Relaxed structures from a DFT study of AlH3(N(CH3)3) adsorbed on Al/Ni-terminated NiAl(110) precovered with 3.7 (Cp) per nm²

They can include metastable forms and reference structures, such as a clean host or a free molecule. Learned potentials proposed many of the starting structures, and made any amorphous part.

A slab (Al57C33H42NNi56), relaxed in rev-vdW-DF2 with the first 56 atoms held:
189
Lattice="14.112 0 0 -4.704 11.6418 0 0 0 27.5" pbc="T T F"
Ni 0 0 6
Ni 7.056 0 6
Al 4.704 0.832 6
Al 11.76 0.832 6
Ni 2.352 1.663 6
Ni 9.408 1.663 6
Al 0 2.495 6
Al 7.056 2.495 6
Ni 4.704 3.326 6
Ni 11.76 3.326 6
Al 2.352 4.158 6
Al 9.408 4.158 6
Ni 0 4.989 6
Ni 7.056 4.989 6
Al -2.352 5.821 6
Al 4.704 5.821 6
Ni 2.352 6.652 6
Ni 9.408 6.652 6
Al 0 7.484 6
Al 7.056 7.484 6
Ni -2.352 8.316 6
Ni 4.704 8.316 6
Al 2.352 9.147 6
Al 9.408 9.147 6
Ni 0 9.979 6
Ni 7.056 9.979 6
Al -2.352 10.81 6
Al 4.704 10.81 6
Ni 3.528 0 8.037
Ni 10.584 0 8.037
Al 1.176 0.832 8.037
Al 8.232 0.832 8.037
Ni 5.88 1.663 8.037
Ni 12.936 1.663 8.037
Al 3.528 2.495 8.037
Al 10.584 2.495 8.037
Ni 1.176 3.326 8.037
Ni 8.232 3.326 8.037
Al -1.176 4.158 8.037
Al 5.88 4.158 8.037
Ni 3.528 4.989 8.037
Ni 10.584 4.989 8.037
Al 1.176 5.821 8.037
Al 8.232 5.821 8.037
Ni -1.176 6.652 8.037
Ni 5.88 6.652 8.037
Al 3.528 7.484 8.037
Al 10.584 7.484 8.037
Ni 1.176 8.316 8.037
Ni 8.232 8.316 8.037
Al -1.176 9.147 8.037
Al 5.88 9.147 8.037
Ni -3.528 9.979 8.037
Ni 3.528 9.979 8.037
Al 1.176 10.81 8.037
Al 8.232 10.81 8.037
Al 4.702 0.826 9.997
Al 11.768 0.823 10.022
Ni 2.317 1.679 10.028
Ni 9.402 1.651 10.046
Al -0.003 2.486 10.048
Al 7.06 2.501 9.998
Ni 4.681 3.343 10.031
Al 0.024 7.486 9.992
Al 9.443 9.148 10.049
Ni 7.085 9.981 10.014
Al -2.372 10.789 10.047
Al 4.695 10.778 10.04
Ni 7.069 0.015 10.097
Ni 11.749 3.331 10.149
Al 2.342 4.162 10.081
Al 9.427 4.166 10.053
Ni 0.016 4.99 10.095
Ni 7.086 5.014 10.053
Al 4.711 5.817 10.084
Al 11.738 5.805 10.061
Ni 9.402 6.641 10.107
Al 7.036 7.484 10.056
Ni -2.336 8.307 10.082
Al 2.374 9.168 10.08
Ni -0.006 9.978 10.07
Ni 9.377 11.592 10.091
Ni 2.396 6.647 10.152
Ni 4.66 8.263 10.193
Ni 12.903 1.627 11.941
Ni 5.894 1.667 11.882
Ni 8.216 3.309 11.902
Ni -1.139 6.696 11.878
Ni 1.14 8.317 11.918
Ni 8.274 8.372 11.906
Ni -1.16 11.638 11.897
Ni 5.905 11.635 11.897
Al 3.588 2.381 12.049
Al 5.927 4.09 12.043
Ni 3.559 10.033 12.049
Al 1.177 0.785 12.071
Al 10.56 2.432 12.142
Ni 1.203 3.209 12.086
Al -1.15 4.168 12.135
Ni 3.583 4.889 12.087
Ni 10.535 4.997 12.097
Ni 5.881 6.632 12.052
Al 5.937 9.175 12.08
Ni -3.531 9.973 12.051
Al 8.226 0.874 12.227
Al 8.194 5.841 12.218
Al 1.129 5.901 12.174
Al 10.628 7.481 12.178
Al -1.149 9.134 12.248
Al 1.154 10.848 12.193
Al 3.49 7.544 12.479
Al 8.169 10.849 12.62
H 1.105 2.928 13.633
H 3.928 4.71 13.616
H 5.701 6.611 13.811
H -3.599 10.218 13.865
Al 2.216 4.283 13.954
C 6.652 6.024 14.025
H 3.722 9.84 14.037
H 1.192 5.596 14.075
C -2.868 9.39 14.059
C 3.073 10.738 14.101
C 10.891 4.721 14.22
C 10.236 3.451 14.351
C -1.798 4.471 14.352
C 1.674 10.682 14.434
C 11.222 2.445 14.48
C 12.497 3.078 14.493
H 9.158 3.327 14.455
H -1.053 5.251 14.52
H 10.415 5.65 14.519
H 3.688 6.362 14.466
H 7.888 7.826 14.486
H 1.11 9.752 14.461
H -1.086 10.68 14.456
C 8.259 0.373 14.55
H 9.315 0.613 14.649
H -0.684 2.538 14.614
H 5.827 3.976 14.576
H 9.874 7.699 14.61
C -3.239 8.127 14.636
C -1.554 9.702 14.565
H 11.076 1.388 14.68
C 7.693 6.779 14.708
C 3.481 7.415 14.707
H 8.69 9.596 14.656
C 6.53 4.785 14.779
C 8.258 10.598 14.782
H 1.236 7.38 15.037
C 6.047 0.24 15.114
H 6.084 10.031 15.117
C 7.183 1.047 15.184
H 0.738 0.05 15.427
H 2.548 1.694 15.356
H 4.153 2.483 15.368
C 2.214 7.689 15.398
H 5.576 7.953 15.41
C 6.938 10.636 15.415
H 5.059 0.483 15.498
C -2.192 7.708 15.481
C -1.174 8.671 15.451
H 7.237 2.042 15.62
C 4.502 8.036 15.551
C 9.076 11.532 15.566
C 7.46 4.799 15.811
C 8.171 6.031 15.777
C 3.187 2.416 15.886
N 2.539 3.756 15.892
H -0.253 8.643 16.028
H 0.601 2.908 16.134
H 4.386 4.807 16.137
H -2.185 6.796 16.076
C 6.962 11.543 16.448
C 12.993 0.457 16.54
H 7.622 4.006 16.54
H 8.935 6.345 16.488
C 2.472 8.448 16.517
C 1.233 3.67 16.604
H 0.732 4.646 16.561
C 3.415 4.712 16.639
C 3.889 8.665 16.611
H 2.929 5.696 16.685
H 3.348 2.075 16.923
H 10.822 0.17 17.084
H 1.73 8.864 17.201
H 13.306 1.2 17.275
H 4.395 9.232 17.393
H 1.409 3.393 17.656
H 3.568 4.323 17.659

A slab (Al57C33H42NNi56), relaxed in rev-vdW-DF2 with the first 56 atoms held:
189
Lattice="14.112 0 0 -4.704 11.6418 0 0 0 27.5" pbc="T T F"
Ni 0 0 6
Ni 7.056 0 6
Al 4.704 0.832 6
Al 11.76 0.832 6
Ni 2.352 1.663 6
Ni 9.408 1.663 6
Al 0 2.495 6
Al 7.056 2.495 6
Ni 4.704 3.326 6
Ni 11.76 3.326 6
Al 2.352 4.158 6
Al 9.408 4.158 6
Ni 0 4.989 6
Ni 7.056 4.989 6
Al -2.352 5.821 6
Al 4.704 5.821 6
Ni 2.352 6.652 6
Ni 9.408 6.652 6
Al 0 7.484 6
Al 7.056 7.484 6
Ni -2.352 8.316 6
Ni 4.704 8.316 6
Al 2.352 9.147 6
Al 9.408 9.147 6
Ni 0 9.979 6
Ni 7.056 9.979 6
Al -2.352 10.81 6
Al 4.704 10.81 6
Ni 3.528 0 8.037
Ni 10.584 0 8.037
Al 1.176 0.832 8.037
Al 8.232 0.832 8.037
Ni 5.88 1.663 8.037
Ni 12.936 1.663 8.037
Al 3.528 2.495 8.037
Al 10.584 2.495 8.037
Ni 1.176 3.326 8.037
Ni 8.232 3.326 8.037
Al -1.176 4.158 8.037
Al 5.88 4.158 8.037
Ni 3.528 4.989 8.037
Ni 10.584 4.989 8.037
Al 1.176 5.821 8.037
Al 8.232 5.821 8.037
Ni -1.176 6.652 8.037
Ni 5.88 6.652 8.037
Al 3.528 7.484 8.037
Al 10.584 7.484 8.037
Ni 1.176 8.316 8.037
Ni 8.232 8.316 8.037
Al -1.176 9.147 8.037
Al 5.88 9.147 8.037
Ni -3.528 9.979 8.037
Ni 3.528 9.979 8.037
Al 1.176 10.81 8.037
Al 8.232 10.81 8.037
Al 4.75 0.813 10.042
Al 7.065 2.45 10.034
Ni 11.807 3.288 10.048
Al 2.353 4.104 10.048
Al 9.434 4.133 9.991
Al 4.75 5.809 10.041
Al 11.767 5.793 10.004
Al 7.045 7.444 10.044
Al 0.038 7.463 10.042
Al 2.344 9.089 10.046
Al -2.352 10.77 10.042
Al 11.792 0.812 10.081
Ni 2.364 1.634 10.064
Ni 9.426 1.615 10.061
Al 0.008 2.457 10.082
Ni 4.73 3.298 10.103
Ni 0.025 4.953 10.085
Ni 7.084 4.968 10.088
Ni 2.37 6.615 10.064
Ni 9.401 6.64 10.06
Ni -2.337 8.295 10.086
Ni 4.713 8.294 10.099
Al 9.45 9.141 10.055
Ni 0.03 9.953 10.092
Ni 7.08 9.96 10.07
Al 4.755 10.788 10.054
Ni -4.699 11.632 10.125
Ni 2.373 11.603 10.067
Ni 8.275 3.296 11.868
Ni 3.585 4.946 11.873
Ni 10.589 4.949 11.901
Ni -1.178 6.628 11.884
Ni 8.247 8.246 11.882
Ni 3.542 9.907 11.874
Ni -1.128 11.59 11.882
Ni 5.941 1.63 12.029
Ni 1.173 3.261 12.027
Ni 5.951 11.618 12.038
Ni 12.92 1.686 12.137
Al 10.551 2.51 12.08
Ni 5.926 6.59 12.061
Ni 1.177 8.239 12.061
Ni -3.455 9.929 12.073
Al 1.255 0.777 12.153
Al 8.274 0.752 12.179
Al 3.571 2.429 12.168
Al 5.946 4.118 12.19
Al -1.202 4.206 12.157
Al 8.302 5.734 12.242
Al 1.232 5.755 12.178
Al 3.549 7.402 12.203
Al 10.613 7.383 12.177
Al -1.151 9.105 12.178
Al 5.921 9.088 12.195
Al 1.235 10.748 12.211
Al 8.265 10.717 12.164
H 13.116 1.46 13.715
H 5.913 1.921 13.839
H 10.681 0.282 13.9
H 0.881 3.312 13.891
H 0.891 8.315 13.916
C 6.495 0.97 13.996
H 5.752 6.762 13.977
C 1.672 2.536 14.056
C 6.429 5.895 14.139
C 1.59 7.449 14.059
C 6.433 10.911 14.054
H -1.292 4.218 14.22
H 3.329 3.96 14.278
C 10.309 8.351 14.341
H 9.233 8.47 14.259
C -2.908 9.473 14.279
H 4.517 9.86 14.28
H -3.224 10.514 14.286
Al 12.199 2.71 14.441
C 3.012 2.929 14.41
C 5.593 9.793 14.418
H 8.498 1.851 14.521
H 0.125 5.797 14.501
C 7.804 6.023 14.539
H 0.065 11.297 14.466
C 1.144 11.431 14.52
C 7.822 0.995 14.566
C 5.979 4.622 14.623
C 1.142 6.179 14.583
H 8.332 6.968 14.553
C 2.922 7.648 14.578
H 3.413 8.612 14.57
H 0.511 0.736 14.736
C 1.453 1.269 14.699
H 10.63 2.433 14.665
H 4.94 4.327 14.681
C 7.68 10.698 14.739
C -1.64 9.017 14.771
H 8.516 11.385 14.761
C 11.028 7.24 14.857
H 10.633 6.236 14.994
H -0.783 9.646 14.999
C -1.772 7.665 15.138
C 3.546 1.965 15.297
C 7.039 4.027 15.348
C 8.151 4.87 15.284
C 3.227 6.576 15.442
C 6.285 8.998 15.361
C 2.031 10.811 15.43
C 2.598 0.946 15.458
C 2.144 5.69 15.45
C 7.558 9.549 15.548
C 3.225 11.547 15.459
H -0.986 7.059 15.576
H 9.13 4.667 15.714
H 4.531 1.994 15.758
H 6.993 3.07 15.861
H 5.901 8.106 15.852
H 2.093 4.771 16.027
H 4.148 6.454 16.01
H 1.821 9.914 16.011
H 2.724 0.044 16.056
H 4.095 11.318 16.072
H 8.333 9.154 16.203
H 0.607 2.691 16.523
N 12.596 2.743 16.537
H -0.12 4.327 16.456
H 11.599 4.616 16.585
H 11.524 0.933 16.815
H 13.302 0.772 16.86
H 10.548 3.191 16.864
C -0.202 3.328 16.901
C 11.531 3.631 17.07
C 12.456 1.403 17.156
H -0.122 3.413 17.999
H 11.662 3.756 18.158
H 12.444 1.496 18.256

A slab (Al57C33H42NNi56), relaxed in rev-vdW-DF2 with the first 56 atoms held:
189
Lattice="14.112 0 0 -4.704 11.6418 0 0 0 27.5" pbc="T T F"
Ni 0 0 6
Ni 7.056 0 6
Al 4.704 0.832 6
Al 11.76 0.832 6
Ni 2.352 1.663 6
Ni 9.408 1.663 6
Al 0 2.495 6
Al 7.056 2.495 6
Ni 4.704 3.326 6
Ni 11.76 3.326 6
Al 2.352 4.158 6
Al 9.408 4.158 6
Ni 0 4.989 6
Ni 7.056 4.989 6
Al -2.352 5.821 6
Al 4.704 5.821 6
Ni 2.352 6.652 6
Ni 9.408 6.652 6
Al 0 7.484 6
Al 7.056 7.484 6
Ni -2.352 8.316 6
Ni 4.704 8.316 6
Al 2.352 9.147 6
Al 9.408 9.147 6
Ni 0 9.979 6
Ni 7.056 9.979 6
Al -2.352 10.81 6
Al 4.704 10.81 6
Ni 3.528 0 8.037
Ni 10.584 0 8.037
Al 1.176 0.832 8.037
Al 8.232 0.832 8.037
Ni 5.88 1.663 8.037
Ni 12.936 1.663 8.037
Al 3.528 2.495 8.037
Al 10.584 2.495 8.037
Ni 1.176 3.326 8.037
Ni 8.232 3.326 8.037
Al -1.176 4.158 8.037
Al 5.88 4.158 8.037
Ni 3.528 4.989 8.037
Ni 10.584 4.989 8.037
Al 1.176 5.821 8.037
Al 8.232 5.821 8.037
Ni -1.176 6.652 8.037
Ni 5.88 6.652 8.037
Al 3.528 7.484 8.037
Al 10.584 7.484 8.037
Ni 1.176 8.316 8.037
Ni 8.232 8.316 8.037
Al -1.176 9.147 8.037
Al 5.88 9.147 8.037
Ni -3.528 9.979 8.037
Ni 3.528 9.979 8.037
Al 1.176 10.81 8.037
Al 8.232 10.81 8.037
Al 4.751 0.814 10.042
Al 7.065 2.45 10.034
Ni 11.808 3.289 10.049
Al 2.354 4.106 10.048
Al 9.434 4.133 9.99
Al 4.752 5.809 10.042
Al 11.768 5.793 10.005
Al 7.045 7.445 10.044
Al 0.039 7.464 10.041
Al 2.345 9.09 10.047
Al -2.351 10.771 10.041
Al 11.793 0.813 10.082
Ni 2.365 1.636 10.063
Ni 9.426 1.615 10.061
Al 0.01 2.458 10.081
Ni 4.73 3.299 10.103
Ni 0.026 4.953 10.085
Ni 7.085 4.968 10.088
Ni 2.371 6.616 10.065
Ni 9.402 6.64 10.06
Ni -2.337 8.295 10.086
Ni 4.714 8.295 10.099
Al 9.451 9.141 10.056
Ni 0.03 9.954 10.091
Ni 7.081 9.96 10.071
Al 4.756 10.789 10.054
Ni -4.699 11.632 10.125
Ni 2.374 11.603 10.067
Ni 8.276 3.297 11.867
Ni 3.587 4.949 11.873
Ni 10.589 4.949 11.901
Ni -1.176 6.629 11.883
Ni 8.248 8.245 11.882
Ni 3.544 9.909 11.873
Ni -1.126 11.592 11.882
Ni 5.943 1.632 12.029
Ni 1.174 3.264 12.026
Ni 5.952 11.617 12.039
Ni 12.922 1.69 12.136
Al 10.553 2.51 12.079
Ni 5.93 6.592 12.063
Ni 1.176 8.241 12.06
Ni -3.453 9.932 12.072
Al 1.257 0.779 12.151
Al 8.277 0.752 12.18
Al 3.573 2.431 12.168
Al 5.947 4.12 12.191
Al -1.201 4.208 12.158
Al 8.303 5.734 12.244
Al 1.234 5.757 12.177
Al 3.552 7.404 12.205
Al 10.614 7.384 12.177
Al -1.15 9.107 12.178
Al 5.923 9.089 12.196
Al 8.267 10.716 12.166
Al 1.236 10.75 12.211
H 13.126 1.47 13.712
H 5.92 1.926 13.839
H 10.683 0.278 13.9
H 0.887 3.317 13.887
H 0.883 8.313 13.913
C 6.503 0.976 13.996
H 5.773 6.773 13.981
C 1.679 2.543 14.054
C 6.443 5.9 14.143
C 1.589 7.454 14.056
C 6.445 10.91 14.052
H -1.3 4.225 14.215
H 3.333 3.97 14.273
C 10.321 8.344 14.342
H 9.244 8.458 14.261
C -2.903 9.472 14.276
H 4.539 9.845 14.298
H -3.225 10.511 14.281
Al 12.202 2.713 14.443
C 3.018 2.939 14.407
C 5.615 9.788 14.428
H 8.505 1.861 14.515
H 0.14 5.791 14.508
C 7.819 6.015 14.542
H 0.076 11.303 14.473
C 1.155 11.437 14.524
C 7.832 1.004 14.561
C 5.982 4.631 14.628
C 1.154 6.182 14.586
H 8.357 6.955 14.557
C 2.921 7.665 14.568
H 3.4 8.636 14.557
H 0.523 0.74 14.736
C 1.463 1.277 14.7
H 10.637 2.426 14.675
H 4.94 4.346 14.686
C 7.698 10.71 14.729
H 8.526 11.406 14.744
C -1.632 9.024 14.769
C 11.046 7.24 14.861
H 10.658 6.233 15.001
H -0.78 9.66 14.995
C -1.757 7.673 15.14
C 3.554 1.977 15.296
C 8.156 4.858 15.286
C 7.037 4.026 15.351
C 3.239 6.6 15.437
C 6.32 9.003 15.371
C 2.045 10.821 15.432
C 2.609 0.958 15.459
C 2.163 5.705 15.452
C 7.59 9.565 15.546
C 3.239 11.557 15.456
H -0.966 7.072 15.578
H 9.134 4.646 15.714
H 4.54 2.01 15.756
H 6.983 3.069 15.865
H 5.946 8.112 15.87
H 2.121 4.788 16.034
H 4.163 6.488 16.002
H 1.837 9.925 16.017
H 2.737 0.057 16.058
H 4.111 11.331 16.067
H 8.372 9.18 16.199
H -0.171 4.396 16.441
N 12.622 2.747 16.535
H 0.632 2.795 16.481
H 11.541 4.572 16.618
H 13.428 0.811 16.834
H 11.643 0.886 16.825
H 10.56 3.098 16.896
C -0.199 3.391 16.88
C 12.558 1.399 17.149
C 11.525 3.58 17.093
H -0.102 3.472 17.976
H 12.564 1.486 18.249
H 11.667 3.7 18.18

A slab (Al57C33H42NNi56), relaxed in rev-vdW-DF2 with the first 56 atoms held:
189
Lattice="14.112 0 0 -4.704 11.6418 0 0 0 27.5" pbc="T T F"
Ni 0 0 6
Ni 7.056 0 6
Al 4.704 0.832 6
Al 11.76 0.832 6
Ni 2.352 1.663 6
Ni 9.408 1.663 6
Al 0 2.495 6
Al 7.056 2.495 6
Ni 4.704 3.326 6
Ni 11.76 3.326 6
Al 2.352 4.158 6
Al 9.408 4.158 6
Ni 0 4.989 6
Ni 7.056 4.989 6
Al -2.352 5.821 6
Al 4.704 5.821 6
Ni 2.352 6.652 6
Ni 9.408 6.652 6
Al 0 7.484 6
Al 7.056 7.484 6
Ni -2.352 8.316 6
Ni 4.704 8.316 6
Al 2.352 9.147 6
Al 9.408 9.147 6
Ni 0 9.979 6
Ni 7.056 9.979 6
Al -2.352 10.81 6
Al 4.704 10.81 6
Ni 3.528 0 8.037
Ni 10.584 0 8.037
Al 1.176 0.832 8.037
Al 8.232 0.832 8.037
Ni 5.88 1.663 8.037
Ni 12.936 1.663 8.037
Al 3.528 2.495 8.037
Al 10.584 2.495 8.037
Ni 1.176 3.326 8.037
Ni 8.232 3.326 8.037
Al -1.176 4.158 8.037
Al 5.88 4.158 8.037
Ni 3.528 4.989 8.037
Ni 10.584 4.989 8.037
Al 1.176 5.821 8.037
Al 8.232 5.821 8.037
Ni -1.176 6.652 8.037
Ni 5.88 6.652 8.037
Al 3.528 7.484 8.037
Al 10.584 7.484 8.037
Ni 1.176 8.316 8.037
Ni 8.232 8.316 8.037
Al -1.176 9.147 8.037
Al 5.88 9.147 8.037
Ni -3.528 9.979 8.037
Ni 3.528 9.979 8.037
Al 1.176 10.81 8.037
Al 8.232 10.81 8.037
Al 4.742 0.827 10.033
Al 11.774 0.81 10.041
Ni 2.338 1.674 10.027
Al 9.448 4.152 10.039
Ni 0.004 4.953 10.029
Al 0.019 7.469 9.988
Al 7.06 7.454 10.041
Al 9.447 9.139 10.036
Ni 7.102 9.975 9.998
Ni 9.392 1.626 10.065
Al 7.048 2.45 10.051
Al 0.02 2.468 10.061
Ni 4.726 3.336 10.1
Al 2.365 4.147 10.082
Ni 7.076 4.976 10.068
Al 4.706 5.779 10.104
Al 11.754 5.795 10.052
Ni 2.383 6.627 10.106
Ni 9.419 6.625 10.071
Ni 4.698 8.244 10.128
Ni -2.328 8.306 10.076
Al 2.372 9.122 10.062
Ni -0.01 9.97 10.054
Al 4.705 10.748 10.051
Al -2.37 10.787 10.05
Ni 2.391 11.61 10.118
Ni 9.385 11.589 10.111
Ni 11.789 3.312 10.157
Ni 8.267 3.306 11.875
Ni -1.143 6.674 11.88
Ni 1.101 8.271 11.932
Ni 8.29 8.334 11.89
Ni -1.156 11.625 11.894
Ni 5.911 11.574 11.92
Ni 12.935 1.617 11.967
Ni 5.93 6.611 12.022
Al 5.984 9.137 12.035
Ni -3.564 9.94 12.044
Ni 3.574 9.883 12.05
Al 1.208 0.78 12.095
Ni 5.908 1.616 12.058
Al 3.568 2.411 12.058
Al 10.581 2.395 12.109
Ni 1.225 3.233 12.121
Ni 10.621 4.953 12.075
Al 1.113 5.827 12.063
Al 1.186 10.776 12.134
Al 5.961 4.128 12.168
Al -1.103 4.171 12.166
Ni 3.469 4.934 12.204
Al 8.271 5.823 12.191
Al 3.531 7.427 12.24
Al 10.635 7.455 12.153
Al -1.16 9.128 12.248
Al 8.288 0.739 12.253
Al 8.193 10.825 12.624
H 1.077 2.74 13.58
H 3.57 5.288 13.733
H 5.817 1.912 13.849
H 3.415 9.8 13.829
H 5.583 6.672 13.851
H -3.771 10.043 13.852
C 6.393 5.91 14.018
C 3.411 8.671 14.028
C -2.99 9.262 14.05
C 6.478 1.029 14.074
Al 2.153 4.192 14.126
C 10.297 3.617 14.238
C 11.256 4.669 14.206
H 1.157 8.43 14.19
H 9.229 3.789 14.334
H 8.339 2.2 14.389
C 10.99 2.381 14.39
C -1.554 4.067 14.383
H 11.041 5.708 14.419
H -1.339 10.69 14.366
C 7.85 1.238 14.491
C 12.379 2.666 14.476
H 5.114 4.143 14.512
H 8.011 7.342 14.532
C -1.678 9.664 14.49
H 10.553 1.403 14.568
H -0.649 4.62 14.649
C 6.08 4.63 14.608
C 7.639 6.323 14.616
C 2.144 8.185 14.591
H 8.336 9.422 14.58
H 13.146 1.916 14.662
H 9.879 7.511 14.703
C 10.842 8.015 14.695
C 8.167 10.489 14.802
H 0.296 11.135 14.771
C 1.308 11.521 14.788
H 3.307 1.365 14.885
H 1.171 5.155 14.947
H 5.903 10.527 14.921
C 4.426 8.26 14.996
H 5.482 8.515 14.951
C -1.201 8.694 15.402
C 6.853 10.825 15.357
C 8.156 0.262 15.469
H 4.638 2.403 15.479
C -2.165 7.684 15.509
C 7.076 4.318 15.556
C 8.019 5.36 15.572
C 2.334 11.081 15.644
H 1.039 1.808 15.71
C 3.639 2.019 15.705
C 2.407 7.488 15.75
H -3.903 10.985 15.688
C 9.128 11.109 15.723
N 2.686 3.144 15.86
H -0.249 8.727 15.929
H 9.097 0.17 16.003
C 3.817 7.541 16.003
H -2.078 6.794 16.131
H 7.107 3.422 16.175
H 8.896 5.415 16.216
H 2.281 10.221 16.309
C 1.409 2.59 16.384
H 1.662 6.999 16.375
H 0.661 3.39 16.462
H 4.155 4.552 16.485
C 7.024 11.612 16.471
H 3.695 1.436 16.641
C 13.137 0.142 16.698
C 3.223 4.109 16.856
H 4.333 7.109 16.861
H 2.485 4.904 17.014
H 10.943 0.417 17.08
H 1.585 2.147 17.379
H 13.569 0.705 17.526
H 3.416 3.586 17.807

A slab (Al57C33H42NNi56), relaxed in rev-vdW-DF2 with the first 56 atoms held:
189
Lattice="14.112 0 0 -4.704 11.6418 0 0 0 27.5" pbc="T T F"
Ni 0 0 6
Ni 7.056 0 6
Al 4.704 0.832 6
Al 11.76 0.832 6
Ni 2.352 1.663 6
Ni 9.408 1.663 6
Al 0 2.495 6
Al 7.056 2.495 6
Ni 4.704 3.326 6
Ni 11.76 3.326 6
Al 2.352 4.158 6
Al 9.408 4.158 6
Ni 0 4.989 6
Ni 7.056 4.989 6
Al -2.352 5.821 6
Al 4.704 5.821 6
Ni 2.352 6.652 6
Ni 9.408 6.652 6
Al 0 7.484 6
Al 7.056 7.484 6
Ni -2.352 8.316 6
Ni 4.704 8.316 6
Al 2.352 9.147 6
Al 9.408 9.147 6
Ni 0 9.979 6
Ni 7.056 9.979 6
Al -2.352 10.81 6
Al 4.704 10.81 6
Ni 3.528 0 8.037
Ni 10.584 0 8.037
Al 1.176 0.832 8.037
Al 8.232 0.832 8.037
Ni 5.88 1.663 8.037
Ni 12.936 1.663 8.037
Al 3.528 2.495 8.037
Al 10.584 2.495 8.037
Ni 1.176 3.326 8.037
Ni 8.232 3.326 8.037
Al -1.176 4.158 8.037
Al 5.88 4.158 8.037
Ni 3.528 4.989 8.037
Ni 10.584 4.989 8.037
Al 1.176 5.821 8.037
Al 8.232 5.821 8.037
Ni -1.176 6.652 8.037
Ni 5.88 6.652 8.037
Al 3.528 7.484 8.037
Al 10.584 7.484 8.037
Ni 1.176 8.316 8.037
Ni 8.232 8.316 8.037
Al -1.176 9.147 8.037
Al 5.88 9.147 8.037
Ni -3.528 9.979 8.037
Ni 3.528 9.979 8.037
Al 1.176 10.81 8.037
Al 8.232 10.81 8.037
Al 4.748 0.813 10.049
Al 0.023 2.473 10.037
Al 7.071 2.46 10.047
Ni 11.777 3.298 9.988
Al 9.438 4.136 10.007
Al 4.757 5.812 10.045
Al 11.767 5.782 10.014
Al 0.026 7.448 10.049
Al -2.353 10.764 10.047
Al 4.752 10.794 10.038
Al 11.764 0.797 10.054
Ni 2.366 1.627 10.071
Ni 9.427 1.628 10.08
Ni 4.727 3.299 10.113
Al 2.351 4.101 10.063
Ni 0.023 4.949 10.089
Ni 7.092 4.974 10.093
Ni 2.376 6.618 10.067
Ni 9.404 6.641 10.076
Al 7.055 7.453 10.056
Ni -2.338 8.281 10.106
Ni 4.722 8.295 10.1
Al 2.347 9.089 10.056
Al 9.452 9.141 10.052
Ni 0.021 9.943 10.103
Ni 7.088 9.963 10.072
Ni -4.686 11.615 10.085
Ni 2.366 11.602 10.066
Ni 12.961 1.635 11.91
Ni 8.311 3.299 11.897
Ni 10.599 4.938 11.934
Ni 3.588 4.964 11.875
Ni -1.188 6.581 11.913
Ni 8.265 8.296 11.899
Ni 3.574 9.934 11.874
Ni -1.148 11.597 11.885
Ni 5.932 1.645 12.033
Ni 1.113 3.262 12.045
Ni 1.151 8.232 12.043
Ni 5.897 11.611 12.05
Al 10.636 2.5 12.133
Ni 5.931 6.613 12.066
Ni -3.467 9.915 12.084
Al 1.227 0.785 12.176
Al 8.25 0.771 12.156
Al 3.553 2.443 12.185
Al -1.231 4.117 12.154
Al 5.951 4.13 12.187
Al 8.301 5.75 12.235
Al 1.229 5.755 12.171
Al 3.557 7.428 12.212
Al 10.607 7.377 12.173
Al -1.16 9.099 12.185
Al 5.953 9.121 12.199
Al 1.227 10.749 12.202
Al 8.273 10.794 12.202
H 10.19 0.096 13.911
H 5.919 1.936 13.858
H 0.826 3.355 13.93
H 0.83 8.282 13.886
C 6.48 0.974 14.009
C 1.626 2.582 14.038
H 5.776 6.853 14.021
C 1.586 7.463 14.02
C 6.285 10.981 14.089
C 6.429 5.969 14.166
H 3.309 3.977 14.278
C 10.282 8.429 14.33
H 9.205 8.573 14.309
C -2.911 9.529 14.259
H -3.202 10.571 14.35
C 2.987 2.942 14.367
H 3.292 8.803 14.434
H 12.657 0.734 14.545
H 8.499 1.794 14.539
C 7.817 6.051 14.524
H 8.377 6.978 14.534
C 2.923 7.781 14.478
H 0.021 11.335 14.458
C 1.105 11.432 14.496
C 7.807 0.951 14.572
C 5.958 4.698 14.635
H 0.27 5.713 14.597
C 1.246 6.197 14.624
H 5.011 9.205 14.612
C 5.99 9.673 14.627
C 7.565 11.361 14.625
C 1.377 1.323 14.677
H 4.912 4.43 14.712
C 11.001 7.276 14.744
C -1.626 9.018 14.666
H 0.407 0.843 14.76
H 10.59 6.277 14.871
H -0.759 9.626 14.917
C -1.773 7.653 14.972
C 3.501 1.957 15.248
C 8.156 4.87 15.227
C 7.023 4.056 15.308
H -0.989 7.002 15.344
C 2.527 0.969 15.419
H -0.92 3.643 15.427
C 3.324 6.778 15.392
C 1.986 10.762 15.377
C 3.2 11.461 15.414
C 2.307 5.819 15.475
C 7.046 9.309 15.489
C 8 10.342 15.496
H 9.144 4.63 15.609
H 4.486 1.964 15.71
H 10.713 2.869 15.718
H 6.966 3.087 15.797
H 4.261 6.76 15.947
H 1.757 9.856 15.936
H 2.627 0.082 16.044
H 4.076 11.179 15.996
H 2.307 4.94 16.117
H 7.101 8.386 16.064
H 8.916 10.361 16.085
H 10.964 1.401 16.704
C 10.638 2.45 16.733
H 11.255 5.066 16.67
Al -0.663 3.059 16.92
H -0.471 1.474 17.084
H 9.593 2.505 17.083
N 11.532 3.211 17.642
C 11.139 4.639 17.674
H 0.158 4.023 17.913
H 10.091 4.749 18.002
H 11.8 5.179 18.364
H 11.769 1.584 18.967
C 11.463 2.637 19.006
H 10.435 2.71 19.402
H 12.148 3.186 19.663
